Relaxed crystal structures

K7O2Cl3 (I4/mmm), relaxed in r2SCAN+rVV10:
{"group": "I4/mmm", "cell": {"a": 5.069, "c": 25.783}, "sites": [["K", "2a", 0, 0, 0], ["K", "4e", 0, 0, 0.1964], ["K", "8g", 0, 0.5, 0.0969], ["O", "4e", 0, 0, 0.0999], ["Cl", "2b", 0, 0, 0.5], ["Cl", "4e", 0, 0, 0.3176]]}

Hg5O4Cl2 (Ibam), relaxed in r2SCAN+rVV10:
{"group": "Ibam", "cell": {"a": 6.102, "b": 11.655, "c": 11.631}, "sites": [["Hg", "4a", 0, 0, 0.25], ["Hg", "8g", 0, 0.3422, 0.25], ["Hg", "8j", 0.2117, 0.1432, 0], ["O", "16k", 0.1976, 0.1475, 0.1769], ["Cl", "8j", 0.2284, 0.3948, 0]]}
